Relaxed surfaces of RhAsSb (P21/c)

Miller indices refer to the conventional cell with roughly a = 6.4 Å, b = 6.3 Å, c = 6.5 Å, beta = 115.5°. A slab's termination, or an adsorbate's site, needn't be the most stable one. Unless it was free, the lattice is the bulk crystal's, which may come from another functional.

A (100) slab (8 As, 8 Rh and 8 Sb atoms), relaxed in r2SCAN:
24
Lattice="6.352 0 0 0 6.4332 0 0 0 24.1255" pbc="T T F"
Sb 0.821 3.169 7.209
Sb 2.354 6.386 7.209
Rh 6.344 0.851 7.993
Rh 3.184 4.067 7.993
As 4.049 1.765 8.2
As 5.479 4.981 8.2
As 0.877 1.584 10.05
As 2.299 4.801 10.05
Rh 3.133 2.5 10.403
Rh 0.043 5.717 10.403
Sb 3.997 0.1 11.174
Sb 5.531 3.317 11.174
Sb 2.355 2.581 12.952
Sb 0.821 5.797 12.952
Rh 3.219 0.181 13.722
Rh 6.309 3.397 13.722
As 5.475 1.096 14.076
As 4.053 4.313 14.076
As 2.303 0.916 15.926
As 0.873 4.133 15.926
Rh 0.008 1.83 16.132
Rh 3.168 5.047 16.132
Sb 3.997 2.728 16.916
Sb 5.53 5.945 16.916

A (100) slab (8 As, 8 Rh and 8 Sb atoms), relaxed in r2SCAN:
24
Lattice="6.352 0 0 0 6.4332 0 0 0 24.1616" pbc="T T F"
As 2.255 2.04 7.269
As 0.921 5.256 7.269
Rh 0.127 3.046 7.692
Rh 3.049 6.263 7.692
Sb 5.525 0.623 8.192
Sb 4.003 3.839 8.192
Sb 0.841 3.15 10.126
Sb 2.335 6.367 10.126
Rh 6.289 0.771 10.84
Rh 3.239 3.987 10.84
As 4.046 1.708 11.175
As 5.482 4.924 11.175
As 0.87 1.509 12.986
As 2.306 4.725 12.986
Rh 3.113 2.446 13.322
Rh 0.063 5.662 13.322
Sb 4.017 0.067 14.036
Sb 5.511 3.283 14.036
Sb 2.349 2.594 15.97
Sb 0.827 5.81 15.97
Rh 3.303 0.171 16.47
Rh 6.225 3.387 16.47
As 5.431 1.177 16.893
As 4.097 4.394 16.893

A (001) slab (8 As, 8 Rh and 8 Sb atoms), relaxed in r2SCAN:
24
Lattice="6.352 0 0 0 6.3836 0 0 0 24.4517" pbc="T T F"
Sb 5.53 3.158 7.311
As 4.097 6.262 7.489
Rh 3.203 2.068 7.741
As 0.926 1.31 8.185
Rh 6.25 5.46 8.188
Sb 2.369 4.483 8.44
Sb 4.021 1.84 10.139
As 5.482 4.906 10.346
Rh 0.073 0.796 10.491
Rh 3.226 4.187 11.038
As 2.312 0.059 11.17
Sb 0.825 3.154 11.454
Sb 5.527 0.528 12.998
As 4.04 3.623 13.282
Rh 3.126 5.878 13.414
Rh 6.279 2.886 13.961
As 0.87 5.159 14.106
Sb 2.331 1.842 14.313
Sb 3.983 5.583 16.012
As 5.426 2.372 16.267
Rh 0.102 4.605 16.263
Rh 3.149 1.614 16.711
As 2.255 3.804 16.963
Sb 0.822 0.524 17.14

A (010) slab (8 As, 8 Rh and 8 Sb atoms), relaxed in r2SCAN:
24
Lattice="6.3836 0 0 -2.7015 5.8384 0 0 0 25.6057" pbc="T T F"
As 0.105 1.954 7.175
Sb 1.724 5.079 7.187
Rh 4.318 1.714 8.231
Rh -0.537 4.049 8.155
Sb 1.866 0.783 8.805
As 3.534 3.954 8.866
As 4.949 1.002 10.349
Sb 0.509 3.69 10.422
Rh 2.864 4.639 11.174
Rh 0.832 1.199 11.268
Sb 3.186 2.148 12.024
As -1.258 4.819 12.074
As 0.093 1.9 13.532
Sb 1.836 5.067 13.582
Rh -0.519 4.119 14.338
Rh 4.215 1.72 14.432
Sb 1.86 0.771 15.183
As 3.598 3.921 15.256
As 4.885 1.035 16.74
Sb 0.515 3.702 16.801
Rh 2.967 4.633 17.374
Rh 0.814 1.13 17.451
Sb 3.075 2.16 18.419
As -1.246 4.874 18.431

A (11-1) slab (12 As, 12 Rh and 12 Sb atoms), relaxed in r2SCAN:
36
Lattice="6.9025 0 0 -3.4052 8.3368 0 0 0 26.3856" pbc="T T F"
Sb 3.378 6.186 7.692
As 0.014 6.294 7.662
Sb 1.644 2.346 8.357
As 5.241 2.52 8.378
Rh -1.45 4.873 9.023
Rh 6.585 0.633 9.119
Rh 3.729 0.802 9.139
Rh 1.416 4.959 9.166
Sb -1.636 7.482 9.723
As 1.651 7.288 9.953
Sb 3.487 4.461 10.749
As -0.093 4.371 10.974
As 3.474 1.858 11.279
Sb -0.097 1.751 11.455
As -1.663 7.313 12.443
Sb 1.651 7.145 12.615
Rh 1.945 1.322 13.124
Rh -0.301 5.444 13.196
Rh 3.706 5.578 13.19
Rh 4.865 1.363 13.262
Sb 1.754 3.877 13.771
As 5.068 3.71 13.943
Sb 0.005 0.934 14.931
As 3.336 0.828 15.106
As 3.498 6.651 15.412
Sb -0.082 6.561 15.636
As 1.754 3.734 16.432
Sb 5.041 3.54 16.662
Rh 3.081 1.883 17.247
Rh 1.989 6.063 17.22
Rh 0.226 2.052 17.267
Rh -2.048 6.149 17.362
As 1.569 0.165 18.008
Sb 5.166 0.339 18.029
As 3.392 4.728 18.724
Sb 0.027 4.836 18.693
